Relaxed structures from a DFT study of these cases:
- a 2-atom Ta cluster on bare tetragonal W2N(001), of the β-Mo2N type
- a single Ta adatom on bare tetragonal W2N(001), of the β-Mo2N type
- a 3-atom Ta cluster on bare tetragonal W2N(001), of the β-Mo2N type
- a 4-atom Ta cluster on bare tetragonal W2N(001), of the β-Mo2N type
- a 5-atom Ta cluster on bare tetragonal W2N(001), of the β-Mo2N type
- a 6-atom Ta cluster on bare tetragonal W2N(001), of the β-Mo2N type

They can include metastable forms and reference structures, such as a clean host or a free molecule. Learned potentials proposed many of the starting structures, and made any amorphous part.

A slab (N32Ta2W64), relaxed in RPBE with the first 48 atoms held:
98
Lattice="12.1025 0 0 0 12.1025 0 0 0 24.8" pbc="T T F"
W 3.026 0 2
W 9.077 0 2
W 0 3.026 2
W 6.051 3.026 2
W 3.026 6.051 2
W 9.077 6.051 2
W 0 9.077 2
W 6.051 9.077 2
N 4.538 1.513 2.143
N 10.59 1.513 2.143
N 1.513 4.538 2.143
N 7.564 4.538 2.143
N 4.538 7.564 2.143
N 10.59 7.564 2.143
N 1.513 10.59 2.143
N 7.564 10.59 2.143
W 0 0 2.286
W 6.051 0 2.286
W 3.026 3.026 2.286
W 9.077 3.026 2.286
W 0 6.051 2.286
W 6.051 6.051 2.286
W 3.026 9.077 2.286
W 9.077 9.077 2.286
W 1.513 1.513 3.96
W 7.564 1.513 3.96
W 4.538 4.538 3.96
W 10.59 4.538 3.96
W 1.513 7.564 3.96
W 7.564 7.564 3.96
W 4.538 10.59 3.96
W 10.59 10.59 3.96
N 3.026 0 4.103
N 9.077 0 4.103
N 0 3.026 4.103
N 6.051 3.026 4.103
N 3.026 6.051 4.103
N 9.077 6.051 4.103
N 0 9.077 4.103
N 6.051 9.077 4.103
W 4.538 1.513 4.246
W 10.59 1.513 4.246
W 1.513 4.538 4.246
W 7.564 4.538 4.246
W 4.538 7.564 4.246
W 10.59 7.564 4.246
W 1.513 10.59 4.246
W 7.564 10.59 4.246
N 1.516 1.512 6.146
N 7.579 1.496 6.115
N 4.532 4.539 6.129
N 10.587 4.532 6.119
N 1.521 7.561 6.122
N 7.556 7.56 6.128
N 4.543 10.599 6.114
W 0.011 12.093 6.054
W 6.066 0.028 6.19
W 3.037 3.024 6.224
W 9.03 3.02 6.181
W 0.008 6.051 6.199
W 6.033 6.058 6.181
W 3.042 9.07 6.175
W 9.052 9.069 6.183
N 10.595 10.596 6.173
W 3.077 0.06 6.387
W 6.053 3.049 6.416
W 0.086 3.098 6.371
W 9.06 6.025 6.387
W 3.037 6.074 6.416
W 6.02 9.054 6.406
W 12.089 9.057 6.396
W 9.058 12.05 6.485
N 0.154 0.225 8.102
W 4.547 1.519 8.107
W 1.5 4.554 8.093
W 7.559 4.575 8.091
W 10.596 7.481 8.074
W 4.537 7.584 8.093
W 1.455 10.623 8.129
W 7.629 1.502 8.24
W 10.643 1.533 8.177
W 1.681 1.659 8.224
W 10.625 4.51 8.15
W 4.572 4.556 8.168
W 7.531 7.504 8.162
W 1.494 7.622 8.157
W 4.489 10.576 8.151
W 7.534 10.629 8.202
W 10.428 10.304 8.292
N 5.979 0.02 8.403
N 9.034 3.131 8.407
N 0.027 6.046 8.486
N 6.018 6.066 8.509
N 8.983 8.908 8.47
N 3.019 9.074 8.475
N 3.12 3.143 8.579
Ta 9.19 0.1 9.875
Ta 11.882 11.688 10.001

A slab (N32Ta3W64), relaxed in PBEsol with the first 48 atoms held:
99
Lattice="12.1025 0 0 0 12.1025 0 0 0 24.8" pbc="T T F"
W 3.026 0 2
W 9.077 0 2
W 0 3.026 2
W 6.051 3.026 2
W 3.026 6.051 2
W 9.077 6.051 2
W 0 9.077 2
W 6.051 9.077 2
N 4.538 1.513 2.143
N 10.59 1.513 2.143
N 1.513 4.538 2.143
N 7.564 4.538 2.143
N 4.538 7.564 2.143
N 10.59 7.564 2.143
N 1.513 10.59 2.143
N 7.564 10.59 2.143
W 0 0 2.286
W 6.051 0 2.286
W 3.026 3.026 2.286
W 9.077 3.026 2.286
W 0 6.051 2.286
W 6.051 6.051 2.286
W 3.026 9.077 2.286
W 9.077 9.077 2.286
W 1.513 1.513 3.96
W 7.564 1.513 3.96
W 4.538 4.538 3.96
W 10.59 4.538 3.96
W 1.513 7.564 3.96
W 7.564 7.564 3.96
W 4.538 10.59 3.96
W 10.59 10.59 3.96
N 3.026 0 4.103
N 9.077 0 4.103
N 0 3.026 4.103
N 6.051 3.026 4.103
N 3.026 6.051 4.103
N 9.077 6.051 4.103
N 0 9.077 4.103
N 6.051 9.077 4.103
W 4.538 1.513 4.246
W 10.59 1.513 4.246
W 1.513 4.538 4.246
W 7.564 4.538 4.246
W 4.538 7.564 4.246
W 10.59 7.564 4.246
W 1.513 10.59 4.246
W 7.564 10.59 4.246
W 12.081 0.022 6.006
W 3.094 9.009 5.962
N 1.501 1.525 6.085
N 7.551 1.519 6.06
W 3.02 3.027 6.124
W 9.031 3.071 6.114
N 4.54 4.54 6.057
N 10.583 4.552 6.06
W 6.061 6.041 6.124
N 1.521 7.564 6.067
N 7.563 7.563 6.057
W 9.075 9.083 6.124
N 4.538 10.581 6.067
N 10.578 10.601 6.085
W 0.013 6.062 6.157
W 6.041 12.09 6.157
W 3.111 0.089 6.283
W 6.053 3.042 6.323
W 0.025 3.063 6.322
W 3.008 6.027 6.321
W 9.061 6.05 6.323
W 12.013 8.992 6.283
W 6.076 9.094 6.321
W 9.04 12.077 6.322
W 4.552 7.551 7.946
W 1.639 10.464 7.932
N 11.927 0.176 8.008
W 10.486 1.617 7.974
W 1.511 4.531 8.002
W 7.541 4.561 7.981
N 3.113 8.99 8.037
W 7.572 10.591 8.002
W 4.481 1.476 8.061
W 7.582 1.531 8.051
W 10.572 4.521 8.051
W 4.537 4.57 8.055
W 1.389 7.535 8.122
W 7.532 7.565 8.055
W 10.626 7.621 8.06
W 4.568 10.713 8.122
W 1.647 1.474 8.176
W 10.628 10.456 8.176
N 6.12 0.036 8.347
N 3.048 3.079 8.311
N 6.058 6.045 8.343
N 12.067 5.982 8.347
N 9.024 9.054 8.31
N 8.992 3.11 8.362
Ta 0.411 9.51 9.918
Ta 2.593 11.692 9.918
Ta 12.097 0.003 9.97

A slab (N32Ta3W64), relaxed in PBEsol with the first 48 atoms held:
99
Lattice="12.1025 0 0 0 12.1025 0 0 0 24.8" pbc="T T F"
W 3.026 0 2
W 9.077 0 2
W 0 3.026 2
W 6.051 3.026 2
W 3.026 6.051 2
W 9.077 6.051 2
W 0 9.077 2
W 6.051 9.077 2
N 4.538 1.513 2.143
N 10.59 1.513 2.143
N 1.513 4.538 2.143
N 7.564 4.538 2.143
N 4.538 7.564 2.143
N 10.59 7.564 2.143
N 1.513 10.59 2.143
N 7.564 10.59 2.143
W 0 0 2.286
W 6.051 0 2.286
W 3.026 3.026 2.286
W 9.077 3.026 2.286
W 0 6.051 2.286
W 6.051 6.051 2.286
W 3.026 9.077 2.286
W 9.077 9.077 2.286
W 1.513 1.513 3.96
W 7.564 1.513 3.96
W 4.538 4.538 3.96
W 10.59 4.538 3.96
W 1.513 7.564 3.96
W 7.564 7.564 3.96
W 4.538 10.59 3.96
W 10.59 10.59 3.96
N 3.026 0 4.103
N 9.077 0 4.103
N 0 3.026 4.103
N 6.051 3.026 4.103
N 3.026 6.051 4.103
N 9.077 6.051 4.103
N 0 9.077 4.103
N 6.051 9.077 4.103
W 4.538 1.513 4.246
W 10.59 1.513 4.246
W 1.513 4.538 4.246
W 7.564 4.538 4.246
W 4.538 7.564 4.246
W 10.59 7.564 4.246
W 1.513 10.59 4.246
W 7.564 10.59 4.246
W 6.052 0 5.942
N 1.52 1.505 6.049
N 7.556 7.571 6.049
N 7.56 1.509 6.125
W 3.003 3.074 6.082
W 9.106 3.054 6.084
N 4.535 4.539 6.052
N 10.596 4.545 6.055
W 0.002 6.053 6.097
W 6.007 6.053 6.115
N 1.513 7.564 6.061
W 3.018 9.069 6.149
W 9.126 9.054 6.081
N 4.535 10.586 6.078
N 10.591 10.586 6.052
W 0.002 12.059 6.115
W 0.022 3.031 6.307
W 3.002 6.045 6.327
W 9.082 6.074 6.306
W 5.948 8.993 6.289
W 12.096 9.054 6.327
W 2.942 12 6.289
W 9.103 0.013 6.355
W 6.064 3.051 6.356
N 5.851 11.902 7.928
W 1.528 1.494 8.041
W 4.524 1.478 8.015
W 1.487 4.519 7.971
W 10.658 4.607 8.046
W 10.57 7.538 7.971
W 4.531 7.559 8.002
W 7.545 7.579 8.041
W 1.508 10.582 8.002
W 7.529 10.576 8.015
W 10.66 1.477 8.059
W 4.562 4.486 8.105
W 7.528 4.608 8.059
W 1.481 7.533 8.057
W 4.371 10.422 8.129
W 10.538 10.614 8.105
W 7.86 1.809 8.175
N 2.944 3.053 8.246
N 9.104 8.996 8.246
N 9.251 3.2 8.275
N 0.02 6.072 8.347
N 6.005 6.107 8.294
N 0.055 12.056 8.294
N 2.911 8.962 8.423
Ta 5.994 2.808 9.686
Ta 8.859 12.045 9.686
Ta 6.138 0.087 9.879

A slab (N32Ta3W64), relaxed in PBEsol with the first 48 atoms held:
99
Lattice="12.1025 0 0 0 12.1025 0 0 0 24.8" pbc="T T F"
W 3.026 0 2
W 9.077 0 2
W 0 3.026 2
W 6.051 3.026 2
W 3.026 6.051 2
W 9.077 6.051 2
W 0 9.077 2
W 6.051 9.077 2
N 4.538 1.513 2.143
N 10.59 1.513 2.143
N 1.513 4.538 2.143
N 7.564 4.538 2.143
N 4.538 7.564 2.143
N 10.59 7.564 2.143
N 1.513 10.59 2.143
N 7.564 10.59 2.143
W 0 0 2.286
W 6.051 0 2.286
W 3.026 3.026 2.286
W 9.077 3.026 2.286
W 0 6.051 2.286
W 6.051 6.051 2.286
W 3.026 9.077 2.286
W 9.077 9.077 2.286
W 1.513 1.513 3.96
W 7.564 1.513 3.96
W 4.538 4.538 3.96
W 10.59 4.538 3.96
W 1.513 7.564 3.96
W 7.564 7.564 3.96
W 4.538 10.59 3.96
W 10.59 10.59 3.96
N 3.026 0 4.103
N 9.077 0 4.103
N 0 3.026 4.103
N 6.051 3.026 4.103
N 3.026 6.051 4.103
N 9.077 6.051 4.103
N 0 9.077 4.103
N 6.051 9.077 4.103
W 4.538 1.513 4.246
W 10.59 1.513 4.246
W 1.513 4.538 4.246
W 7.564 4.538 4.246
W 4.538 7.564 4.246
W 10.59 7.564 4.246
W 1.513 10.59 4.246
W 7.564 10.59 4.246
W 9.012 9.141 5.948
W 0.019 6.032 6.006
W 6.045 0.006 6.124
N 1.517 1.502 6.062
N 7.563 1.512 6.058
W 3.061 2.99 6.108
W 9.08 3.026 6.119
N 4.55 4.535 6.063
N 10.6 4.527 6.086
N 1.524 7.553 6.086
N 7.565 7.574 6.074
W 3.026 9.072 6.118
N 4.539 10.591 6.058
N 10.579 10.589 6.073
W 6.06 6.063 6.16
W 12.09 12.094 6.159
W 3.04 0 6.324
W 9.098 0.026 6.324
W 6.052 3.012 6.324
W 12.079 2.992 6.324
W 8.991 5.964 6.286
W 3.059 6.073 6.324
W 6.026 9.056 6.323
W 0.086 9.162 6.286
W 10.457 7.696 7.936
W 7.557 10.597 7.942
W 4.559 1.493 7.975
W 10.586 1.524 8
W 1.616 4.435 7.977
N 0.176 5.874 8.012
W 4.527 7.568 8.001
N 8.991 9.162 8.025
W 1.528 1.527 8.053
W 7.559 1.475 8.056
W 4.524 4.521 8.054
W 7.625 4.569 8.06
W 7.519 7.426 8.13
W 1.482 10.529 8.059
W 4.575 10.594 8.056
W 10.729 10.633 8.129
W 10.454 4.58 8.179
W 1.47 7.699 8.178
N 6.043 0.007 8.348
N 9.051 2.97 8.307
N 3.08 9.102 8.306
N 0.04 0.076 8.357
N 3.109 2.941 8.361
N 5.973 6.01 8.358
Ta 9.501 6.462 9.917
Ta 11.692 8.653 9.916
Ta 12.1 6.053 9.973

A slab (N32Ta3W64, net moment 0.4 μB), relaxed in PBEsol with the first 48 atoms held:
99
Lattice="12.1025 0 0 0 12.1025 0 0 0 24.8" pbc="T T F"
W 3.026 0 2
W 9.077 0 2
W 0 3.026 2
W 6.051 3.026 2
W 3.026 6.051 2
W 9.077 6.051 2
W 0 9.077 2
W 6.051 9.077 2
N 4.538 1.513 2.143
N 10.59 1.513 2.143
N 1.513 4.538 2.143
N 7.564 4.538 2.143
N 4.538 7.564 2.143
N 10.59 7.564 2.143
N 1.513 10.59 2.143
N 7.564 10.59 2.143
W 0 0 2.286
W 6.051 0 2.286
W 3.026 3.026 2.286
W 9.077 3.026 2.286
W 0 6.051 2.286
W 6.051 6.051 2.286
W 3.026 9.077 2.286
W 9.077 9.077 2.286
W 1.513 1.513 3.96
W 7.564 1.513 3.96
W 4.538 4.538 3.96
W 10.59 4.538 3.96
W 1.513 7.564 3.96
W 7.564 7.564 3.96
W 4.538 10.59 3.96
W 10.59 10.59 3.96
N 3.026 0 4.103
N 9.077 0 4.103
N 0 3.026 4.103
N 6.051 3.026 4.103
N 3.026 6.051 4.103
N 9.077 6.051 4.103
N 0 9.077 4.103
N 6.051 9.077 4.103
W 4.538 1.513 4.246
W 10.59 1.513 4.246
W 1.513 4.538 4.246
W 7.564 4.538 4.246
W 4.538 7.564 4.246
W 10.59 7.564 4.246
W 1.513 10.59 4.246
W 7.564 10.59 4.246
N 10.604 10.591 6.048
W 6.029 0.005 6.059
N 1.509 1.518 6.05
N 7.567 1.506 6.073
W 3.003 3.025 6.103
N 4.539 4.544 6.063
N 10.579 4.502 6.064
W 0.037 6.049 6.108
N 1.531 7.57 6.054
N 7.544 7.56 6.056
W 3.028 9.128 6.102
W 9.085 9.1 6.086
N 4.542 10.601 6.052
W 0.022 12.101 6.101
W 9.122 2.948 6.204
W 5.981 6.13 6.216
W 3.013 0.015 6.332
W 9.121 0.019 6.31
W 5.973 2.959 6.299
W 0.005 3.058 6.322
W 2.988 6.021 6.303
W 9.169 6.093 6.283
W 0.04 9.107 6.296
W 6.066 9.073 6.342
W 7.565 4.554 7.874
W 10.658 7.594 7.95
W 1.484 1.495 8.045
W 4.546 1.524 7.973
W 10.511 1.518 8.035
W 1.5 4.534 7.962
W 1.498 7.597 8.048
W 1.489 10.605 7.982
W 7.53 10.596 8.021
W 10.673 10.598 8.042
W 7.588 1.503 8.14
W 4.452 4.491 8.103
W 10.681 4.687 8.089
W 7.723 7.644 8.109
W 4.525 10.484 8.111
N 6.021 0.057 8.184
W 4.473 7.491 8.159
N -0.001 0.032 8.334
N 2.967 2.996 8.316
N 2.946 9.103 8.284
N 9.233 9.132 8.254
N 0.083 6.098 8.377
N 9.074 1.676 9.438
N 4.59 5.927 9.448
Ta 6.157 9.025 9.59
Ta 8.964 3.583 9.75
Ta 6.511 5.934 9.738

A slab (N32Ta3W64, net moment 3.3 μB), relaxed in r2SCAN+rVV10 with the first 48 atoms held:
99
Lattice="12.1025 0 0 0 12.1025 0 0 0 24.8" pbc="T T F"
W 3.026 0 2
W 9.077 0 2
W 0 3.026 2
W 6.051 3.026 2
W 3.026 6.051 2
W 9.077 6.051 2
W 0 9.077 2
W 6.051 9.077 2
N 4.538 1.513 2.143
N 10.59 1.513 2.143
N 1.513 4.538 2.143
N 7.564 4.538 2.143
N 4.538 7.564 2.143
N 10.59 7.564 2.143
N 1.513 10.59 2.143
N 7.564 10.59 2.143
W 0 0 2.286
W 6.051 0 2.286
W 3.026 3.026 2.286
W 9.077 3.026 2.286
W 0 6.051 2.286
W 6.051 6.051 2.286
W 3.026 9.077 2.286
W 9.077 9.077 2.286
W 1.513 1.513 3.96
W 7.564 1.513 3.96
W 4.538 4.538 3.96
W 10.59 4.538 3.96
W 1.513 7.564 3.96
W 7.564 7.564 3.96
W 4.538 10.59 3.96
W 10.59 10.59 3.96
N 3.026 0 4.103
N 9.077 0 4.103
N 0 3.026 4.103
N 6.051 3.026 4.103
N 3.026 6.051 4.103
N 9.077 6.051 4.103
N 0 9.077 4.103
N 6.051 9.077 4.103
W 4.538 1.513 4.246
W 10.59 1.513 4.246
W 1.513 4.538 4.246
W 7.564 4.538 4.246
W 4.538 7.564 4.246
W 10.59 7.564 4.246
W 1.513 10.59 4.246
W 7.564 10.59 4.246
W 6.047 12.099 5.913
N 1.52 1.508 6.051
N 7.545 1.494 6.144
W 9.097 3.047 6.095
W 2.992 3.089 6.056
N 4.528 4.543 6.056
N 10.591 4.54 6.061
W 0.002 6.053 6.099
W 6 6.052 6.115
N 1.514 7.566 6.062
N 7.559 7.571 6.051
W 9.14 9.044 6.056
N 4.537 10.588 6.081
N 10.595 10.579 6.056
W 0.001 12.051 6.115
W 3.022 9.073 6.151
W 0.043 3.052 6.318
W 2.998 6.051 6.347
W 9.103 6.094 6.318
W 0 9.049 6.347
W 5.936 8.979 6.305
W 2.928 11.988 6.306
W 9.115 0.023 6.369
W 6.074 3.064 6.37
N 5.853 11.905 7.909
W 1.533 1.49 8.049
W 4.547 1.499 8.034
W 1.498 4.518 7.979
W 10.569 7.549 7.979
W 4.538 7.565 8.012
W 7.541 7.584 8.049
W 1.514 10.59 8.012
W 7.551 10.599 8.033
W 10.664 1.479 8.058
W 4.594 4.476 8.129
W 7.53 4.612 8.059
W 10.659 4.608 8.056
W 1.48 7.531 8.065
W 10.527 10.646 8.129
W 7.857 1.804 8.203
N 2.95 3.058 8.225
N 9.109 9.002 8.224
W 4.368 10.419 8.152
N 9.254 3.203 8.302
N 6.006 6.113 8.317
N 0.062 12.057 8.317
N 0.022 6.074 8.373
N 2.903 8.954 8.454
Ta 5.989 2.784 9.743
Ta 8.836 12.04 9.744
Ta 6.065 0.012 9.882

A slab (N32Ta3W64, net moment 1.2 μB), relaxed in RPBE with the first 48 atoms held:
99
Lattice="12.1025 0 0 0 12.1025 0 0 0 24.8" pbc="T T F"
W 3.026 0 2
W 9.077 0 2
W 0 3.026 2
W 6.051 3.026 2
W 3.026 6.051 2
W 9.077 6.051 2
W 0 9.077 2
W 6.051 9.077 2
N 4.538 1.513 2.143
N 10.59 1.513 2.143
N 1.513 4.538 2.143
N 7.564 4.538 2.143
N 4.538 7.564 2.143
N 10.59 7.564 2.143
N 1.513 10.59 2.143
N 7.564 10.59 2.143
W 0 0 2.286
W 6.051 0 2.286
W 3.026 3.026 2.286
W 9.077 3.026 2.286
W 0 6.051 2.286
W 6.051 6.051 2.286
W 3.026 9.077 2.286
W 9.077 9.077 2.286
W 1.513 1.513 3.96
W 7.564 1.513 3.96
W 4.538 4.538 3.96
W 10.59 4.538 3.96
W 1.513 7.564 3.96
W 7.564 7.564 3.96
W 4.538 10.59 3.96
W 10.59 10.59 3.96
N 3.026 0 4.103
N 9.077 0 4.103
N 0 3.026 4.103
N 6.051 3.026 4.103
N 3.026 6.051 4.103
N 9.077 6.051 4.103
N 0 9.077 4.103
N 6.051 9.077 4.103
W 4.538 1.513 4.246
W 10.59 1.513 4.246
W 1.513 4.538 4.246
W 7.564 4.538 4.246
W 4.538 7.564 4.246
W 10.59 7.564 4.246
W 1.513 10.59 4.246
W 7.564 10.59 4.246
W 6.053 0.002 6.006
N 1.514 1.504 6.109
N 4.53 4.54 6.118
N 10.594 4.543 6.115
N 1.513 7.565 6.12
N 7.556 7.565 6.109
N 4.538 10.589 6.136
N 10.591 10.582 6.118
N 7.559 1.508 6.173
W 9.095 3.043 6.161
W 3.006 3.075 6.151
W 6.012 6.045 6.198
W 0.001 6.053 6.17
W 3.019 9.07 6.213
W 9.126 9.057 6.151
W 12.096 12.064 6.198
W 9.114 0.024 6.429
W 0.026 3.036 6.387
W 6.075 3.063 6.43
W 3.003 6.045 6.418
W 9.088 6.077 6.387
W 5.959 8.999 6.372
W 12.097 9.055 6.418
W 2.948 12.011 6.372
N 5.868 11.919 8.037
W 1.53 1.493 8.14
W 1.489 4.522 8.084
W 10.648 4.597 8.146
W 10.574 7.54 8.084
W 4.529 7.56 8.109
W 7.545 7.581 8.14
W 1.509 10.58 8.109
W 4.561 1.497 8.159
W 10.64 1.472 8.174
W 4.59 4.465 8.228
W 7.524 4.589 8.175
W 1.484 7.535 8.162
W 4.376 10.428 8.242
W 7.549 10.613 8.159
W 10.517 10.642 8.228
W 7.807 1.755 8.3
N 2.95 3.056 8.38
N 9.222 3.171 8.388
N 6.01 6.113 8.45
N 9.107 9.001 8.379
N 0.014 6.066 8.514
N 0.062 12.061 8.45
N 2.913 8.964 8.594
Ta 6.033 2.761 9.943
Ta 8.811 12.082 9.944
Ta 6.047 12.101 10.067

A slab (N32Ta4W64), relaxed in PBEsol with the first 48 atoms held:
100
Lattice="12.1025 0 0 0 12.1025 0 0 0 24.8" pbc="T T F"
W 3.026 0 2
W 9.077 0 2
W 0 3.026 2
W 6.051 3.026 2
W 3.026 6.051 2
W 9.077 6.051 2
W 0 9.077 2
W 6.051 9.077 2
N 4.538 1.513 2.143
N 10.59 1.513 2.143
N 1.513 4.538 2.143
N 7.564 4.538 2.143
N 4.538 7.564 2.143
N 10.59 7.564 2.143
N 1.513 10.59 2.143
N 7.564 10.59 2.143
W 0 0 2.286
W 6.051 0 2.286
W 3.026 3.026 2.286
W 9.077 3.026 2.286
W 0 6.051 2.286
W 6.051 6.051 2.286
W 3.026 9.077 2.286
W 9.077 9.077 2.286
W 1.513 1.513 3.96
W 7.564 1.513 3.96
W 4.538 4.538 3.96
W 10.59 4.538 3.96
W 1.513 7.564 3.96
W 7.564 7.564 3.96
W 4.538 10.59 3.96
W 10.59 10.59 3.96
N 3.026 0 4.103
N 9.077 0 4.103
N 0 3.026 4.103
N 6.051 3.026 4.103
N 3.026 6.051 4.103
N 9.077 6.051 4.103
N 0 9.077 4.103
N 6.051 9.077 4.103
W 4.538 1.513 4.246
W 10.59 1.513 4.246
W 1.513 4.538 4.246
W 7.564 4.538 4.246
W 4.538 7.564 4.246
W 10.59 7.564 4.246
W 1.513 10.59 4.246
W 7.564 10.59 4.246
W 12.053 0.05 5.918
W 3.076 9.027 5.918
W 6.065 0.004 6.122
N 1.511 1.51 6.09
N 7.567 1.517 6.054
W 3.029 3.039 6.121
W 9.047 3.055 6.103
N 4.542 4.542 6.054
N 10.586 4.535 6.054
W 6.08 6.022 6.103
W 12.099 6.038 6.122
N 1.514 7.567 6.09
N 7.561 7.56 6.053
W 9.063 9.073 6.122
N 4.535 10.588 6.09
N 10.593 10.591 6.09
W 3.142 0.116 6.292
W 0.048 3.055 6.325
W 6.076 3.05 6.323
W 2.977 6.022 6.324
W 9.052 6.026 6.323
W 11.987 8.961 6.292
W 6.08 9.125 6.324
W 9.048 12.054 6.324
N 12.062 0.04 7.935
N 3.065 9.037 7.935
W 1.513 10.589 7.919
W 10.549 1.554 8.002
W 1.513 4.538 8.006
W 7.564 4.538 7.992
W 4.579 7.523 8.002
W 7.52 7.559 8.05
W 7.564 10.589 8.006
W 4.499 1.474 8.077
W 7.608 1.517 8.05
W 10.585 4.495 8.05
W 4.544 4.583 8.05
W 10.629 7.604 8.076
W 1.633 1.519 8.17
W 1.392 7.557 8.169
W 10.584 10.469 8.169
W 4.546 10.71 8.169
N 6.126 0.04 8.313
N 3.065 3.1 8.312
N 9.046 3.057 8.339
N 6.082 6.02 8.34
N 12.063 5.977 8.313
N 9.002 9.037 8.313
Ta 12.095 0.011 9.941
Ta 3.036 9.068 9.941
Ta 0.331 9.408 9.903
Ta 2.696 11.773 9.902

A slab (N32Ta4W64), relaxed in PBEsol with the first 48 atoms held:
100
Lattice="12.1025 0 0 0 12.1025 0 0 0 24.8" pbc="T T F"
W 3.026 0 2
W 9.077 0 2
W 0 3.026 2
W 6.051 3.026 2
W 3.026 6.051 2
W 9.077 6.051 2
W 0 9.077 2
W 6.051 9.077 2
N 4.538 1.513 2.143
N 10.59 1.513 2.143
N 1.513 4.538 2.143
N 7.564 4.538 2.143
N 4.538 7.564 2.143
N 10.59 7.564 2.143
N 1.513 10.59 2.143
N 7.564 10.59 2.143
W 0 0 2.286
W 6.051 0 2.286
W 3.026 3.026 2.286
W 9.077 3.026 2.286
W 0 6.051 2.286
W 6.051 6.051 2.286
W 3.026 9.077 2.286
W 9.077 9.077 2.286
W 1.513 1.513 3.96
W 7.564 1.513 3.96
W 4.538 4.538 3.96
W 10.59 4.538 3.96
W 1.513 7.564 3.96
W 7.564 7.564 3.96
W 4.538 10.59 3.96
W 10.59 10.59 3.96
N 3.026 0 4.103
N 9.077 0 4.103
N 0 3.026 4.103
N 6.051 3.026 4.103
N 3.026 6.051 4.103
N 9.077 6.051 4.103
N 0 9.077 4.103
N 6.051 9.077 4.103
W 4.538 1.513 4.246
W 10.59 1.513 4.246
W 1.513 4.538 4.246
W 7.564 4.538 4.246
W 4.538 7.564 4.246
W 10.59 7.564 4.246
W 1.513 10.59 4.246
W 7.564 10.59 4.246
W 9.052 3.067 5.98
W 0.041 12.079 5.984
W 6.058 0.002 6.15
N 1.513 1.507 6.067
N 7.575 1.52 6.077
W 3.02 3.006 6.14
N 4.536 4.535 6.07
N 10.584 4.538 6.068
W 12.083 6.046 6.141
W 6.037 6.066 6.126
N 1.51 7.562 6.07
N 7.564 7.573 6.069
W 3.04 9.062 6.126
W 9.079 9.084 6.149
N 4.547 10.59 6.07
N 10.597 10.6 6.077
W 3.038 0.005 6.325
W 6.042 2.999 6.322
W 0.081 3.107 6.31
W 3.051 6.077 6.323
W 9.082 6.064 6.324
W 6.035 9.061 6.335
W 12.077 9.069 6.322
W 8.983 12.008 6.297
W 10.58 1.506 7.923
W 4.549 1.512 7.994
N 9.016 3.075 8.034
W 7.54 4.54 7.984
W 4.529 7.555 7.988
W 10.588 7.575 7.994
W 1.516 10.564 7.983
W 7.559 10.583 8.002
N 0.051 12.04 8.04
W 7.494 1.405 8.118
W 1.526 1.605 8.143
W 1.521 4.545 8.061
W 4.585 4.543 8.064
W 10.684 4.554 8.143
W 7.573 7.516 8.064
W 1.517 7.609 8.064
W 10.483 10.521 8.117
W 4.491 10.599 8.065
N 3.113 3.044 8.321
N 0.019 6.14 8.322
N 6.032 6.075 8.348
N 3.05 9.056 8.347
N 9.022 9.034 8.387
N 6.008 12.047 8.388
Ta 11.647 0.439 10.031
Ta 9.509 2.58 10.029
Ta 0.136 3.161 10.029
Ta 11.099 2.032 12.039

A slab (N32Ta4W64), relaxed in PBEsol with the first 48 atoms held:
100
Lattice="12.1025 0 0 0 12.1025 0 0 0 24.8" pbc="T T F"
W 3.026 0 2
W 9.077 0 2
W 0 3.026 2
W 6.051 3.026 2
W 3.026 6.051 2
W 9.077 6.051 2
W 0 9.077 2
W 6.051 9.077 2
N 4.538 1.513 2.143
N 10.59 1.513 2.143
N 1.513 4.538 2.143
N 7.564 4.538 2.143
N 4.538 7.564 2.143
N 10.59 7.564 2.143
N 1.513 10.59 2.143
N 7.564 10.59 2.143
W 0 0 2.286
W 6.051 0 2.286
W 3.026 3.026 2.286
W 9.077 3.026 2.286
W 0 6.051 2.286
W 6.051 6.051 2.286
W 3.026 9.077 2.286
W 9.077 9.077 2.286
W 1.513 1.513 3.96
W 7.564 1.513 3.96
W 4.538 4.538 3.96
W 10.59 4.538 3.96
W 1.513 7.564 3.96
W 7.564 7.564 3.96
W 4.538 10.59 3.96
W 10.59 10.59 3.96
N 3.026 0 4.103
N 9.077 0 4.103
N 0 3.026 4.103
N 6.051 3.026 4.103
N 3.026 6.051 4.103
N 9.077 6.051 4.103
N 0 9.077 4.103
N 6.051 9.077 4.103
W 4.538 1.513 4.246
W 10.59 1.513 4.246
W 1.513 4.538 4.246
W 7.564 4.538 4.246
W 4.538 7.564 4.246
W 10.59 7.564 4.246
W 1.513 10.59 4.246
W 7.564 10.59 4.246
W 9.042 3.06 5.901
W 0.059 12.044 6.021
W 6.058 0.003 6.138
N 1.513 1.505 6.066
N 7.574 1.52 6.089
N 4.536 4.536 6.061
N 10.582 4.529 6.089
W 12.1 6.045 6.138
W 6.016 6.087 6.098
N 1.516 7.555 6.065
N 7.567 7.567 6.061
W 3.041 9.062 6.128
N 4.548 10.586 6.065
N 10.598 10.59 6.066
W 3.009 3.009 6.156
W 9.094 9.093 6.156
W 3.042 0.004 6.324
W 6.016 2.971 6.322
W 0.083 3.107 6.3
W 3.037 6.053 6.328
W 9.132 6.086 6.321
W 6.049 9.066 6.328
W 12.098 9.061 6.324
W 8.995 12.019 6.3
N 9.012 3.09 7.921
W 4.539 1.502 8
W 10.62 1.482 7.954
W 7.505 4.598 7.977
W 4.54 7.562 7.981
W 10.601 7.564 7.999
W 1.529 10.574 7.959
W 1.52 1.602 8.121
W 1.462 4.494 8.067
W 4.572 4.522 8.054
W 7.58 7.53 8.054
W 1.531 7.594 8.062
W 4.508 10.572 8.062
W 7.608 10.64 8.066
W 10.5 10.581 8.121
N 0.087 12.015 8.095
W 7.571 1.395 8.176
W 10.707 4.53 8.176
N 3.079 3.043 8.346
N 0.04 6.115 8.33
N 6.009 6.094 8.323
N 9.059 9.024 8.346
N 5.987 12.062 8.33
N 3.049 9.053 8.351
Ta 9.532 0.43 10.031
Ta 11.674 2.572 10.03
Ta 8.963 3.137 9.973
Ta 10.199 1.904 12.04
